Ba5RhAu2 (Pbam)

The starting structure is a guess, made by putting other elements into another crystal's structure, and relaxing or resizing it with learned potentials.

Our DFT code relaxed the cell in r2SCAN, with our DFT code's soft PAW datasets, plane waves to 500 eV, Gaussian smearing of 0.1 eV. That geometry also served for the hybrid HSE06 (our DFT code). A copy was also relaxed with PBEsol (our DFT code) and the machine-learned potential PET-OMAD-S.

Computing times, on virtual CPUs of a shared AMD EPYC server
Method | k-points | One run
r2SCAN (our DFT code) | 4×3×7 | 81 s on 2 CPUs
r2SCAN (VASP) | 4×3×7 | not given
PBEsol (our DFT code) | 4×3×7 | 1.7 min on 1 CPU
r2SCAN+SOC (our DFT code) | 4×3×7 | 87 s on 8 CPUs
MS0 (VASP) | 4×3×7 | not given
HSE06 (our DFT code) | 4×3×7 | 1.8 min on 12 CPUs
HISS (our DFT code) | 4×3×7 | 1.8 min on 12 CPUs
PET-OMAD-S | n/a | under 1 s on 1 CPU
One run is the wall time to compute the 16-atom cell from scratch, at fixed geometry with those k-points, plus any analysis of its bands, orbitals and charges, which differs between methods.

HSE06 tends to make a metal's bands too wide and its moments too large, so a GGA is often nearer to measurement. The density of states is a broadened average over interpolated bands, and can be 20% or more from the value at the Fermi level itself.

Property | r2SCAN | HSE06 | PBEsol | PET-OMAD-S
Formation energy (eV/atom) | −0.514 | n/a | −0.442 | −0.382
Volume per atom (Å³) | 37.28 | n/a | 34.97 | 35.07
Bulk modulus (GPa) | n/a | n/a | 25 | 23
Density of states within 0.4 eV of E_F (states/eV per atom) | 0.68 | 0.58 | 0.67 | n/a
Shear modulus (GPa) | n/a | n/a | 11 | 10
Debye temperature from elasticity (K) | n/a | n/a | 125 | 124

It has no band gap in r2SCAN. It has none in HSE06 or HISS either.

At 0 K, PBEsol finds no imaginary vibration at the zone centre, though PET-OMAD-S finds it unstable, with imaginary vibration in a supercell of 64 atoms (down to 29i cm⁻¹).

The crystal is orthorhombic (Pbam). Its primitive cell in fractional coordinates:
a, b, c = 9.235, 13.664, 4.727 Å; α, β, γ = 90°, 90°, 90°
Rh 0 0.5 0
Rh 0.5 0 0
Ba 0 0 0
Ba 0.5 0.5 0
Ba 0.1588 0.3081 0
Ba 0.8412 0.6919 0
Ba 0.6587 0.1919 0
Ba 0.3412 0.8081 0
Ba 0.169 0.5857 0.5
Ba 0.831 0.4143 0.5
Ba 0.669 0.9143 0.5
Ba 0.331 0.0857 0.5
Au 0.0466 0.8277 0.5
Au 0.9534 0.1723 0.5
Au 0.5466 0.6723 0.5
Au 0.4534 0.3277 0.5